Relaxed crystal structures

CsPbPS4 (Pnma), relaxed in PBEsol:
{"group": "Pnma", "cell": {"a": 17.732, "b": 6.695, "c": 6.5}, "sites": [["Cs", "4c", 0.2116, 0.75, -0.0035], ["Pb", "4c", 0.0193, 0.25, 0.2825], ["P", "4c", 0.0905, 0.25, 0.7758], ["S", "4c", 0.1571, 0.25, 0.0318], ["S", "8d", 0.1123, 0.0042, 0.5967], ["S", "4c", 0.9778, 0.25, 0.8501]]}

Cs4Pb3P4S15 (P1), relaxed in r2SCAN:
{"group": "P1", "cell": {"a": 18.386, "b": 6.896, "c": 6.477, "alpha": 90.14, "beta": 88.88, "gamma": 79.19}, "sites": [["Cs", "1a", 0.215, 0.642, 0], ["Cs", "1a", 0.7948, 0.3506, -0.0139], ["Cs", "1a", 0.3, 0.1054, 0.5129], ["Cs", "1a", 0.7151, 0.8976, 0.5077], ["Pb", "1a", 0.0238, 0.2767, 0.2747], ["Pb", "1a", 0.988, 0.7949, 0.7019], ["Pb", "1a", 0.5089, -0.0043, 0.9604], ["P", "1a", 0.0987, 0.1881, 0.7633], ["P", "1a", 0.912, 0.7809, 0.2137], ["P", "1a", 0.4047, 0.551, 0.2718], ["P", "1a", 0.603, 0.4515, 0.2874], ["S", "1a", 0.1606, 0.1667, 0.023], ["S", "1a", 0.8507, 0.8202, 0.9529], ["S", "1a", 0.1258, 0.9436, 0.5796], ["S", "1a", 0.1159, 0.4273, 0.5959], ["S", "1a", 0.895, 0.0375, 0.3815], ["S", "1a", 0.8854, 0.5631, 0.3964], ["S", "1a", 0.9876, 0.2144, 0.8393], ["S", "1a", 0.0232, 0.6961, 0.1377], ["S", "1a", 0.5007, 0.5038, 0.4576], ["S", "1a", 0.3252, 0.592, 0.4894], ["S", "1a", 0.6741, 0.4173, 0.5179], ["S", "1a", 0.3969, 0.3103, 0.0953], ["S", "1a", 0.3965, 0.8013, 0.0979], ["S", "1a", 0.6162, 0.1995, 0.1136], ["S", "1a", 0.6166, 0.6897, 0.1135]]}

Rb4Pb3P4S15 (P1), relaxed in r2SCAN:
{"group": "P1", "cell": {"a": 17.546, "b": 6.76, "c": 6.652, "alpha": 90.05, "beta": 89.05, "gamma": 79.13}, "sites": [["Rb", "1a", 0.215, 0.642, 0.99], ["Rb", "1a", 0.781, 0.3553, 1.0756], ["Rb", "1a", 0.2792, 0.113, 0.4801], ["Rb", "1a", 0.7126, 0.8949, 0.6129], ["Pb", "1a", 0.0159, 0.273, 0.3201], ["Pb", "1a", 0.9734, 0.7936, 0.7611], ["Pb", "1a", 0.5183, 0.9885, 1.05], ["P", "1a", 0.0877, 0.1967, 0.8149], ["P", "1a", 0.8995, 0.7882, 0.2665], ["P", "1a", 0.391, 0.5553, 0.3086], ["P", "1a", 0.5928, 0.4528, 0.4254], ["S", "1a", 0.1571, 0.1688, 0.0601], ["S", "1a", 0.8313, 0.8282, 1.0182], ["S", "1a", 0.1137, 0.9496, 0.6324], ["S", "1a", 0.1056, 0.4377, 0.6475], ["S", "1a", 0.8814, 0.0473, 0.4335], ["S", "1a", 0.8733, 0.5653, 0.4466], ["S", "1a", 0.9723, 0.2268, 0.8983], ["S", "1a", 0.0151, 0.7063, 0.1842], ["S", "1a", 0.4761, 0.5105, 0.5357], ["S", "1a", 0.2941, 0.6014, 0.4788], ["S", "1a", 0.647, 0.4276, 0.6879], ["S", "1a", 0.3937, 0.311, 0.1275], ["S", "1a", 0.3921, 0.8092, 0.143], ["S", "1a", 0.6182, 0.1912, 0.2648], ["S", "1a", 0.6188, 0.6862, 0.2609]]}

Cs4Pb3P4S15 (P1), relaxed in r2SCAN:
{"group": "P1", "cell": {"a": 18.378, "b": 6.803, "c": 6.53, "alpha": 97.92, "beta": 87.55, "gamma": 78.55}, "sites": [["Cs", "1a", 0.215, 0.642, 0.99], ["Cs", "1a", 0.7936, 0.323, 1.0004], ["Cs", "1a", 0.3167, 0.0396, 0.6263], ["Cs", "1a", 0.7127, 0.8787, 0.5675], ["Pb", "1a", 0.0229, 0.184, 0.2829], ["Pb", "1a", 0.9892, 0.7729, 0.7073], ["Pb", "1a", 0.5205, 0.7176, 0.9088], ["P", "1a", 0.0987, 0.1785, 0.7688], ["P", "1a", 0.9097, 0.7832, 0.2211], ["P", "1a", 0.4064, 0.3543, 0.2295], ["P", "1a", 0.5971, 0.3747, 0.3337], ["S", "1a", 0.1583, 0.175, 0.0251], ["S", "1a", 0.8511, 0.7872, 0.963], ["S", "1a", 0.1286, 0.9096, 0.5721], ["S", "1a", 0.1167, 0.4017, 0.6071], ["S", "1a", 0.8808, 0.0512, 0.4178], ["S", "1a", 0.8928, 0.5567, 0.3805], ["S", "1a", 0.9868, 0.2208, 0.8581], ["S", "1a", 0.022, 0.7383, 0.1327], ["S", "1a", 0.4849, 0.4075, 0.452], ["S", "1a", 0.3142, 0.4962, 0.4051], ["S", "1a", 0.6428, 0.4042, 0.6118], ["S", "1a", 0.4238, 0.4682, 0.9601], ["S", "1a", 0.4063, 0.0546, 0.1517], ["S", "1a", 0.6344, 0.1201, 0.1408], ["S", "1a", 0.6067, 0.6376, 0.2177]]}

Cs4Pb3P4S15 (P1), relaxed in r2SCAN:
{"group": "P1", "cell": {"a": 18.125, "b": 6.976, "c": 6.387, "alpha": 95.06, "beta": 93.35, "gamma": 81.86}, "sites": [["Cs", "1a", 0.2166, 0.655, 0.05], ["Cs", "1a", 0.7977, 0.2714, 0.9072], ["Cs", "1a", 0.3068, 0.1009, 0.521], ["Cs", "1a", 0.7062, 0.805, 0.351], ["Pb", "1a", 0.0226, 0.176, 0.2841], ["Pb", "1a", 0.988, 0.758, 0.692], ["Pb", "1a", 0.5263, 0.1409, 0.0721], ["P", "1a", 0.099, 0.1833, 0.7864], ["P", "1a", 0.9095, 0.7502, 0.1866], ["P", "1a", 0.4047, 0.5846, 0.749], ["P", "1a", 0.5936, 0.4103, 0.6038], ["S", "1a", 0.1589, 0.1787, 0.0667], ["S", "1a", 0.8493, 0.7532, 0.9073], ["S", "1a", 0.127, 0.9322, 0.6003], ["S", "1a", 0.1164, 0.4102, 0.6243], ["S", "1a", 0.8805, 0.0028, 0.3708], ["S", "1a", 0.8921, 0.5227, 0.3485], ["S", "1a", 0.9868, 0.2024, 0.8372], ["S", "1a", 0.022, 0.7304, 0.1384], ["S", "1a", 0.4808, 0.4968, 0.5012], ["S", "1a", 0.3106, 0.6036, 0.5681], ["S", "1a", 0.6362, 0.3553, 0.3108], ["S", "1a", 0.402, 0.3595, -0.0631], ["S", "1a", 0.4211, 0.8304, 0.9163], ["S", "1a", 0.6373, 0.6118, 0.7876], ["S", "1a", 0.6035, 0.141, 0.7236]]}

Rb4Pb3P4S15 (P1), relaxed in r2SCAN:
{"group": "P1", "cell": {"a": 17.542, "b": 6.836, "c": 6.503, "alpha": 94.13, "beta": 95.44, "gamma": 81.59}, "sites": [["Rb", "1a", 0.2166, 0.655, 0.045], ["Rb", "1a", 0.783, 0.2842, 0.9747], ["Rb", "1a", 0.2792, 0.1118, 0.5704], ["Rb", "1a", 0.6992, 0.8081, 0.3957], ["Pb", "1a", 0.0115, 0.1855, 0.3337], ["Pb", "1a", 0.9713, 0.7592, 0.75], ["Pb", "1a", 0.5212, 0.1268, 0.0572], ["P", "1a", 0.0857, 0.1915, 0.8473], ["P", "1a", 0.8961, 0.7586, 0.2352], ["P", "1a", 0.3924, 0.5828, 0.7289], ["P", "1a", 0.5865, 0.4093, 0.6], ["S", "1a", 0.1528, 0.1814, 0.1212], ["S", "1a", 0.8285, 0.769, 0.9623], ["S", "1a", 0.1119, 0.9369, 0.6671], ["S", "1a", 0.1044, 0.4201, 0.6831], ["S", "1a", 0.8679, 0.0133, 0.4153], ["S", "1a", 0.8772, 0.5264, 0.3954], ["S", "1a", 0.9701, 0.219, 0.894], ["S", "1a", 0.012, 0.733, 0.1912], ["S", "1a", 0.4687, 0.4935, 0.4905], ["S", "1a", 0.2921, 0.602, 0.552], ["S", "1a", 0.6291, 0.3625, 0.3152], ["S", "1a", 0.3918, 0.3579, 0.9245], ["S", "1a", 0.4087, 0.8358, 0.8868], ["S", "1a", 0.6314, 0.611, 0.7875], ["S", "1a", 0.5994, 0.1334, 0.7206]]}

Cs4Pb3P4S15 (P1), relaxed in r2SCAN:
{"group": "P1", "cell": {"a": 17.81, "b": 7.044, "c": 6.38, "alpha": 91.01, "beta": 92.73, "gamma": 82.39}, "sites": [["Cs", "1a", 0.2155, 0.664, 0.033], ["Cs", "1a", 0.7961, 0.3125, 1.0738], ["Cs", "1a", 0.3063, 0.1238, 0.5603], ["Cs", "1a", 0.6881, 0.8575, 0.6354], ["Pb", "1a", 0.0196, 0.2821, 0.7499], ["Pb", "1a", 0.9856, 0.7913, 0.3305], ["Pb", "1a", 0.5037, 0.4956, 0.8794], ["P", "1a", 0.1021, 0.1885, 0.272], ["P", "1a", 0.9052, 0.7569, 0.8098], ["P", "1a", 0.4217, 0.6591, 0.4082], ["P", "1a", 0.5976, 0.3631, 0.3369], ["S", "1a", 0.1621, 0.1792, 0.0069], ["S", "1a", 0.8454, 0.7932, 0.0749], ["S", "1a", 0.1305, 0.9528, 0.4537], ["S", "1a", 0.119, 0.428, 0.4442], ["S", "1a", 0.8883, 0.0059, 0.6432], ["S", "1a", 0.8749, 0.5382, 0.625], ["S", "1a", 0.9878, 0.194, 0.1924], ["S", "1a", 0.0199, 0.6861, 0.8867], ["S", "1a", 0.4756, 0.3692, 0.3668], ["S", "1a", 0.325, 0.6101, 0.5339], ["S", "1a", 0.6431, 0.375, 0.6318], ["S", "1a", 0.4868, 0.8038, 0.6104], ["S", "1a", 0.4067, 0.7862, 0.127], ["S", "1a", 0.6223, 0.1182, 0.1822], ["S", "1a", 0.6128, 0.5991, 0.1708]]}

Cs4Pb3P4S15 (P1), relaxed in r2SCAN:
{"group": "P1", "cell": {"a": 17.554, "b": 6.896, "c": 6.545, "alpha": 91.26, "beta": 90.11, "gamma": 84.64}, "sites": [["Cs", "1a", 0.212, 0.667, 0.959], ["Cs", "1a", 0.7833, 0.2781, 0.0087], ["Cs", "1a", 0.2916, 0.1744, 0.5271], ["Cs", "1a", 0.6804, 0.8283, 0.6183], ["Pb", "1a", 0.013, 0.2626, 0.6906], ["Pb", "1a", 0.976, 0.769, 0.2631], ["Pb", "1a", 0.4869, 0.7943, 0.1334], ["P", "1a", 0.0917, 0.189, 0.1988], ["P", "1a", 0.8995, 0.7366, 0.7567], ["P", "1a", 0.4124, 0.6197, 0.5738], ["P", "1a", 0.5816, 0.3494, 0.3392], ["S", "1a", 0.1555, 0.1796, 0.9374], ["S", "1a", 0.8359, 0.764, 0.0178], ["S", "1a", 0.1193, 0.9537, 0.376], ["S", "1a", 0.1083, 0.4349, 0.3663], ["S", "1a", 0.8823, -0.0124, 0.5946], ["S", "1a", 0.8709, 0.5113, 0.5743], ["S", "1a", 0.9774, 0.1852, 0.1252], ["S", "1a", 0.0142, 0.6796, 0.8278], ["S", "1a", 0.4578, 0.4165, 0.33], ["S", "1a", 0.3078, 0.6739, 0.4506], ["S", "1a", 0.6186, 0.3404, 0.6227], ["S", "1a", 0.474, 0.8556, 0.5701], ["S", "1a", 0.4142, 0.4917, 0.8431], ["S", "1a", 0.5999, 0.1018, 0.1678], ["S", "1a", 0.6212, 0.5782, 0.1799]]}

Tl4Pb3P4S15 (P1), relaxed in r2SCAN:
{"group": "P1", "cell": {"a": 16.983, "b": 6.569, "c": 6.614, "alpha": 95.59, "beta": 89.87, "gamma": 78.61}, "sites": [["Tl", "1a", 0.217, 0.642, 0.99], ["Tl", "1a", 0.7855, 0.32, 1.0765], ["Tl", "1a", 0.2961, 0.1094, 0.6193], ["Tl", "1a", 0.7117, 0.9069, 0.595], ["Pb", "1a", 0.0233, 0.1881, 0.3169], ["Pb", "1a", 0.9756, 0.7708, 0.754], ["Pb", "1a", 0.5193, 0.7635, 0.9735], ["P", "1a", 0.0979, 0.1772, 0.8156], ["P", "1a", 0.8989, 0.779, 0.2529], ["P", "1a", 0.4004, 0.3656, 0.2679], ["P", "1a", 0.6016, 0.3931, 0.4091], ["S", "1a", 0.168, 0.1596, 0.0655], ["S", "1a", 0.8317, 0.7938, 0.9984], ["S", "1a", 0.1267, 0.911, 0.6203], ["S", "1a", 0.1186, 0.4116, 0.6543], ["S", "1a", 0.8708, 0.0504, 0.4413], ["S", "1a", 0.8772, 0.5485, 0.4174], ["S", "1a", 0.9775, 0.2271, 0.8927], ["S", "1a", 0.02, 0.7277, 0.1774], ["S", "1a", 0.4793, 0.4356, 0.502], ["S", "1a", 0.2975, 0.5141, 0.4106], ["S", "1a", 0.6505, 0.4117, 0.6859], ["S", "1a", 0.4256, 0.4644, 0.9961], ["S", "1a", 0.3995, 0.0541, 0.2232], ["S", "1a", 0.6399, 0.1328, 0.2254], ["S", "1a", 0.6176, 0.6557, 0.2794]]}

Tl4Pb3P4S15 (P1), relaxed in r2SCAN:
{"group": "P1", "cell": {"a": 16.995, "b": 6.744, "c": 6.447, "alpha": 93.11, "beta": 95.85, "gamma": 81.52}, "sites": [["Tl", "1a", 0.2166, 0.655, 0.045], ["Tl", "1a", 0.7825, 0.3142, 1.0348], ["Tl", "1a", 0.2858, 0.0871, 0.6159], ["Tl", "1a", 0.6953, 0.8067, 0.4168], ["Pb", "1a", 0.0105, 0.202, 0.3728], ["Pb", "1a", 0.9669, 0.7796, 0.791], ["Pb", "1a", 0.532, 0.1073, 0.0756], ["P", "1a", 0.0873, 0.2082, 0.8919], ["P", "1a", 0.8883, 0.7766, 0.2713], ["P", "1a", 0.3899, 0.5738, 0.7601], ["P", "1a", 0.5878, 0.4185, 0.6073], ["S", "1a", 0.155, 0.1995, 0.1697], ["S", "1a", 0.8206, 0.7884, 0.9914], ["S", "1a", 0.1163, 0.9516, 0.7129], ["S", "1a", 0.1056, 0.4393, 0.7209], ["S", "1a", 0.8582, 0.0326, 0.4489], ["S", "1a", 0.8654, 0.5416, 0.4341], ["S", "1a", 0.9666, 0.2308, 0.9275], ["S", "1a", 0.0087, 0.7438, 0.2382], ["S", "1a", 0.4645, 0.5035, 0.5117], ["S", "1a", 0.2848, 0.5994, 0.5862], ["S", "1a", 0.625, 0.3913, 0.3134], ["S", "1a", 0.3927, 0.3364, 0.9504], ["S", "1a", 0.4067, 0.8251, 0.9274], ["S", "1a", 0.6381, 0.62, 0.7924], ["S", "1a", 0.6058, 0.1373, 0.7276]]}

Tl4Pb3P4S15 (P1), relaxed in r2SCAN:
{"group": "P1", "cell": {"a": 16.853, "b": 6.585, "c": 6.489, "alpha": 93.96, "beta": 95.56, "gamma": 84.28}, "sites": [["Tl", "1a", 0.22, 0.664, 0.033], ["Tl", "1a", 0.7785, 0.291, 0.8691], ["Tl", "1a", 0.2752, 0.0868, 0.5374], ["Tl", "1a", 0.6874, 0.7714, 0.4931], ["Pb", "1a", 0.0151, 0.2442, 0.6563], ["Pb", "1a", 0.9714, 0.6942, 0.2154], ["Pb", "1a", 0.4864, 0.2137, 0.55], ["P", "1a", 0.0983, 0.1968, 0.1719], ["P", "1a", 0.8958, 0.7461, 0.697], ["P", "1a", 0.4201, 0.7214, 0.3342], ["P", "1a", 0.5873, 0.3882, 0.1251], ["S", "1a", 0.1642, 0.1764, 0.9246], ["S", "1a", 0.8293, 0.7749, 0.9453], ["S", "1a", 0.1199, 0.9383, 0.3351], ["S", "1a", 0.1271, 0.4349, 0.3725], ["S", "1a", 0.8733, 0.9941, 0.5232], ["S", "1a", 0.8659, 0.4984, 0.5056], ["S", "1a", 0.9767, 0.2335, 0.0817], ["S", "1a", 0.0165, 0.702, 0.7898], ["S", "1a", 0.4595, 0.4585, 0.1315], ["S", "1a", 0.3259, 0.6032, 0.4391], ["S", "1a", 0.6299, 0.2883, 0.4137], ["S", "1a", 0.5047, 0.7753, 0.5714], ["S", "1a", 0.3867, 0.9673, 0.1713], ["S", "1a", 0.5902, 0.1413, -0.078], ["S", "1a", 0.6432, 0.6215, 0.0535]]}

Cs4Pb3P4S15 (P1), relaxed in r2SCAN:
{"group": "P1", "cell": {"a": 18.055, "b": 6.76, "c": 6.451, "alpha": 94.34, "beta": 95.54, "gamma": 85.08}, "sites": [["Cs", "1a", 0.209, 0.664, 0.02], ["Cs", "1a", 0.785, 0.2731, 0.0296], ["Cs", "1a", 0.2917, 0.0987, 0.6312], ["Cs", "1a", 0.6921, 0.7895, 0.5459], ["Pb", "1a", 0.013, 0.2436, 0.7339], ["Pb", "1a", 0.9797, 0.6867, 0.3038], ["Pb", "1a", 0.4869, 0.2166, 0.4907], ["P", "1a", 0.0936, 0.1957, 0.2583], ["P", "1a", 0.9015, 0.7369, 0.7813], ["P", "1a", 0.4192, 0.7194, 0.32], ["P", "1a", 0.5779, 0.4139, 0.0877], ["S", "1a", 0.1517, 0.1738, 0.0007], ["S", "1a", 0.8423, 0.7608, 0.0362], ["S", "1a", 0.1118, 0.9469, 0.4205], ["S", "1a", 0.122, 0.4344, 0.4536], ["S", "1a", 0.8818, 0.9827, 0.6146], ["S", "1a", 0.8736, 0.4948, 0.5881], ["S", "1a", 0.9807, 0.2371, 0.1661], ["S", "1a", 0.0143, 0.6961, 0.8726], ["S", "1a", 0.4583, 0.4717, 0.1032], ["S", "1a", 0.3396, 0.5816, 0.4409], ["S", "1a", 0.6202, 0.3097, 0.3726], ["S", "1a", 0.4998, 0.7936, 0.5449], ["S", "1a", 0.3793, 0.9531, 0.1576], ["S", "1a", 0.5776, 0.1723, 0.8817], ["S", "1a", 0.6287, 0.6466, 0.0273]]}

Rb4Pb3P4S15 (P1), relaxed in PBEsol:
{"group": "P1", "cell": {"a": 17.323, "b": 6.549, "c": 6.348, "alpha": 93.78, "beta": 95.62, "gamma": 84.6}, "sites": [["Rb", "1a", 0.212, 0.664, 0.03], ["Rb", "1a", 0.7905, 0.2751, -0.0232], ["Rb", "1a", 0.2946, 0.0796, 0.6042], ["Rb", "1a", 0.6952, 0.7764, 0.5162], ["Pb", "1a", 0.0189, 0.2379, 0.7044], ["Pb", "1a", 0.9812, 0.6933, 0.2787], ["Pb", "1a", 0.4922, 0.2128, 0.4802], ["P", "1a", 0.1014, 0.1941, 0.2345], ["P", "1a", 0.9027, 0.7426, 0.7514], ["P", "1a", 0.4237, 0.7111, 0.311], ["P", "1a", 0.59, 0.4042, 0.0766], ["S", "1a", 0.1631, 0.1733, 0.9748], ["S", "1a", 0.8394, 0.7662, 0.0071], ["S", "1a", 0.1208, 0.9366, 0.4024], ["S", "1a", 0.1296, 0.4378, 0.435], ["S", "1a", 0.8798, 0.9954, 0.5776], ["S", "1a", 0.8748, 0.4932, 0.5558], ["S", "1a", 0.9832, 0.2344, 0.1412], ["S", "1a", 0.0208, 0.7034, 0.8429], ["S", "1a", 0.4645, 0.4627, 0.0885], ["S", "1a", 0.3394, 0.5673, 0.4281], ["S", "1a", 0.6335, 0.2996, 0.3688], ["S", "1a", 0.5067, 0.7778, 0.5465], ["S", "1a", 0.3815, 0.9602, 0.1531], ["S", "1a", 0.5894, 0.1537, 0.8714], ["S", "1a", 0.6428, 0.6442, 0.0115]]}

Rb4Pb3P4S15 (P1), relaxed in r2SCAN:
{"group": "P1", "cell": {"a": 17.404, "b": 6.669, "c": 6.446, "alpha": 94.94, "beta": 88.1, "gamma": 96}, "sites": [["Rb", "1a", 0.212, 0.773, 0.943], ["Rb", "1a", 0.7936, 0.1958, 0.0456], ["Rb", "1a", 0.311, 0.3771, 0.34], ["Rb", "1a", 0.7008, 0.6927, 0.5345], ["Pb", "1a", 0.0229, 0.2692, 0.716], ["Pb", "1a", 0.9863, 0.704, 0.2987], ["Pb", "1a", 0.4964, 0.2463, 0.5475], ["P", "1a", 0.1037, 0.2602, 0.2136], ["P", "1a", 0.904, 0.7079, 0.8018], ["P", "1a", 0.424, 0.7476, 0.7008], ["P", "1a", 0.59, 0.0558, 0.9671], ["S", "1a", 0.1663, 0.2632, 0.9412], ["S", "1a", 0.8438, 0.7056, 0.0778], ["S", "1a", 0.1263, 0.0246, 0.3732], ["S", "1a", 0.1313, 0.5214, 0.3982], ["S", "1a", 0.8843, 0.9479, 0.6436], ["S", "1a", 0.8754, 0.4508, 0.6138], ["S", "1a", 0.9867, 0.242, 0.1575], ["S", "1a", 0.0212, 0.7243, 0.8562], ["S", "1a", 0.4655, 0.9961, 0.9311], ["S", "1a", 0.3424, 0.8846, 0.5666], ["S", "1a", 0.6345, 0.1632, 0.6913], ["S", "1a", 0.508, 0.6779, 0.4904], ["S", "1a", 0.3805, 0.5054, 0.8464], ["S", "1a", 0.5915, 0.3004, 0.1768], ["S", "1a", 0.6413, 0.8206, 0.0325]]}

CsPbPS4 (P212121), relaxed in PBEsol:
{"group": "P2_12_12_1", "cell": {"a": 17.779, "b": 6.769, "c": 6.458}, "sites": [["Cs", "4a", 0.2096, 0.7434, 0.2571], ["Pb", "4a", 0.0191, 0.2781, 0.5358], ["P", "4a", 0.0923, 0.2345, 0.0279], ["S", "4a", 0.1567, 0.2407, 0.2892], ["S", "4a", 0.1183, 0.0001, 0.8411], ["S", "4a", 0.1097, 0.4875, 0.8597], ["S", "4a", 0.9796, 0.2064, 0.101]]}
